Relaxed structures: Fm-3m TaN(100) on F-43m ScAuSn(110)

6 cells of TaN(100) on 2 of ScAuSn(110), with [011] along [001]; the film is strained by +3.9% and −2.0% in the plane and −0.1% along its normal. The learned potential PET-MAD placed the film on the substrate, for up to three pairs of terminations. DFT then relaxed up to 6 Å on each side of the interface, with the rest of the substrate held and the rest of the film rigid, and the same atoms of each slab alone.

The interface (20 Au, 36 N, 20 Sc, 20 Sn and 36 Ta atoms), relaxed in r2SCAN+rVV10:
132
Lattice="0 6.4499 0 -9.1215 0 0 0 0 48" pbc="T T F"
Sn -6.846 0.13 6.723
Sn -2.285 0.13 6.723
Au -4.562 4.958 7.003
Au -0.001 4.958 7.003
Sc -6.842 3.28 7.053
Sc -2.281 3.28 7.053
Sc -9.12 0.005 9.219
Sc -4.559 0.005 9.219
Au -6.84 1.576 9.246
Au -2.279 1.576 9.246
Sn -4.562 3.204 9.23
Sn -0.001 3.204 9.23
Sn -6.841 0 11.517
Sn -2.28 0 11.517
Sc -6.841 3.225 11.517
Sc -2.28 3.225 11.517
Au -4.561 4.837 11.517
Au 0 4.837 11.517
Sc -4.561 0 13.798
Sc 0 0 13.798
Au -6.841 1.613 13.798
Au -2.28 1.613 13.798
Sn -4.561 3.225 13.798
Sn 0 3.225 13.798
Sn -6.841 0 16.078
Sn -2.28 0 16.078
Sc -6.841 3.225 16.078
Sc -2.28 3.225 16.078
Au -4.561 4.837 16.078
Au 0 4.837 16.078
Sc -4.561 0 18.358
Sc 0 0 18.358
Au -6.841 1.613 18.358
Au -2.28 1.613 18.358
Sn -4.561 3.225 18.358
Sn 0 3.225 18.358
Sn -6.841 0 20.639
Sn -2.28 0 20.639
Sc -6.841 3.225 20.639
Sc -2.28 3.225 20.639
Au -4.561 4.837 20.639
Au 0 4.837 20.639
Sc -4.561 0 22.919
Sc 0 0 22.919
Au -6.841 1.613 22.919
Au -2.28 1.613 22.919
Sn -4.561 3.225 22.919
Sn 0 3.225 22.919
Sn -2.28 0.005 25.185
Sc -6.841 3.187 25.214
Sc -2.281 3.253 25.198
Au -9.111 4.844 25.177
Au -4.572 4.845 25.178
Sn -6.841 6.43 25.234
Au -2.28 1.622 27.392
Au -6.841 1.41 27.537
Sn -9.077 3.223 27.474
Sn -4.605 3.222 27.475
Sc -0.171 6.319 27.65
Sc -4.39 6.32 27.65
N -3.88 6.144 29.874
N -0.68 6.142 29.874
Ta -2.279 1.046 30.087
Ta -8.194 1.429 30.141
Ta -5.487 1.432 30.14
N -6.841 3.126 30.13
Ta -8.536 4.427 30.143
Ta -5.145 4.428 30.144
Ta -2.278 4.418 30.177
N -6.844 6.016 30.234
N -3.715 2.731 30.268
N -0.842 2.731 30.272
Ta -3.697 5.931 32.131
Ta -0.877 5.931 32.127
Ta -6.858 2.674 32.24
Ta -3.962 2.787 32.318
Ta -0.597 2.769 32.325
Ta -6.826 5.925 32.274
N -8.403 1.01 32.385
N -5.282 1.032 32.387
N -2.285 1.24 32.383
N -2.281 4.221 32.406
N -8.313 4.426 32.436
N -5.377 4.41 32.443
N -6.842 2.818 34.45
N -3.799 6.046 34.373
N -0.767 6.044 34.373
N -3.79 2.829 34.491
N -0.772 2.829 34.493
N -6.841 6.076 34.496
Ta -8.384 1.209 34.631
Ta -5.302 1.214 34.637
Ta -2.281 1.203 34.648
Ta -8.357 4.469 34.668
Ta -5.327 4.467 34.671
Ta -2.282 4.468 34.661
Ta -6.844 2.403 36.641
Ta -3.803 2.403 36.641
Ta -0.763 2.403 36.641
Ta -6.844 5.628 36.641
Ta -3.803 5.628 36.641
Ta -0.763 5.628 36.641
N -8.364 0.781 36.812
N -5.323 0.781 36.812
N -2.283 0.781 36.812
N -8.364 4.006 36.812
N -5.323 4.006 36.812
N -2.283 4.006 36.812
N -6.841 2.51 38.831
N -3.8 2.51 38.831
N -0.759 2.51 38.831
N -6.841 5.735 38.831
N -3.8 5.735 38.831
N -0.759 5.735 38.831
Ta -8.361 0.884 39.059
Ta -5.321 0.884 39.059
Ta -2.28 0.884 39.059
Ta -8.361 4.109 39.059
Ta -5.321 4.109 39.059
Ta -2.28 4.109 39.059
Ta -6.839 2.329 40.981
Ta -3.799 2.329 40.981
Ta -0.758 2.329 40.981
Ta -6.839 5.554 40.981
Ta -3.799 5.554 40.981
Ta -0.758 5.554 40.981
N -8.358 0.721 41.326
N -5.318 0.721 41.326
N -2.277 0.721 41.326
N -8.358 3.946 41.326
N -5.318 3.946 41.326
N -2.277 3.946 41.326

The strained slab of Fm-3m TaN(100) alone (36 N and 36 Ta atoms), relaxed in r2SCAN+rVV10:
72
Lattice="0 6.4499 0 -9.1215 0 0 0 0 25.6" pbc="T T F"
N -3.797 3.12 7.148
N -0.805 3.119 7.14
N -6.859 3.184 7.089
N -3.846 6.369 7.125
N -0.752 6.367 7.128
N -6.863 6.382 7.162
Ta -2.296 1.446 7.484
Ta -8.367 1.584 7.503
Ta -5.356 1.585 7.504
Ta -2.3 4.707 7.503
Ta -8.405 4.766 7.494
Ta -5.319 4.776 7.497
Ta -3.942 2.984 9.432
Ta -0.653 2.989 9.431
Ta -6.853 6.171 9.414
Ta -3.7 6.224 9.445
Ta -0.905 6.225 9.443
Ta -6.864 2.969 9.454
N -8.377 1.284 9.612
N -5.345 1.29 9.616
N -2.299 1.513 9.593
N -2.301 4.471 9.598
N -8.391 4.648 9.617
N -5.327 4.636 9.621
N -6.861 3.098 11.627
N -3.843 3.102 11.616
N -0.755 3.105 11.615
N -6.86 6.333 11.61
N -3.803 6.33 11.622
N -0.796 6.326 11.623
Ta -2.302 4.696 11.836
Ta -8.385 1.49 11.85
Ta -5.34 1.49 11.853
Ta -2.296 1.532 11.858
Ta -8.377 4.748 11.864
Ta -5.34 4.747 11.864
Ta -6.859 2.657 13.828
Ta -3.819 2.657 13.828
Ta -0.778 2.657 13.828
Ta -6.859 5.882 13.828
Ta -3.819 5.882 13.828
Ta -0.778 5.882 13.828
N -8.379 1.035 13.998
N -5.339 1.035 13.998
N -2.298 1.035 13.998
N -8.379 4.26 13.998
N -5.339 4.26 13.998
N -2.298 4.26 13.998
N -6.856 2.764 16.017
N -3.815 2.764 16.017
N -0.775 2.764 16.017
N -6.856 5.989 16.017
N -3.815 5.989 16.017
N -0.775 5.989 16.017
Ta -8.377 1.138 16.246
Ta -5.336 1.138 16.246
Ta -2.296 1.138 16.246
Ta -8.377 4.363 16.246
Ta -5.336 4.363 16.246
Ta -2.296 4.363 16.246
Ta -6.854 2.583 18.167
Ta -3.814 2.583 18.167
Ta -0.774 2.583 18.167
Ta -6.854 5.808 18.167
Ta -3.814 5.808 18.167
Ta -0.774 5.808 18.167
N -8.374 0.975 18.512
N -5.333 0.975 18.512
N -2.293 0.975 18.512
N -8.374 4.2 18.512
N -5.333 4.2 18.512
N -2.293 4.2 18.512
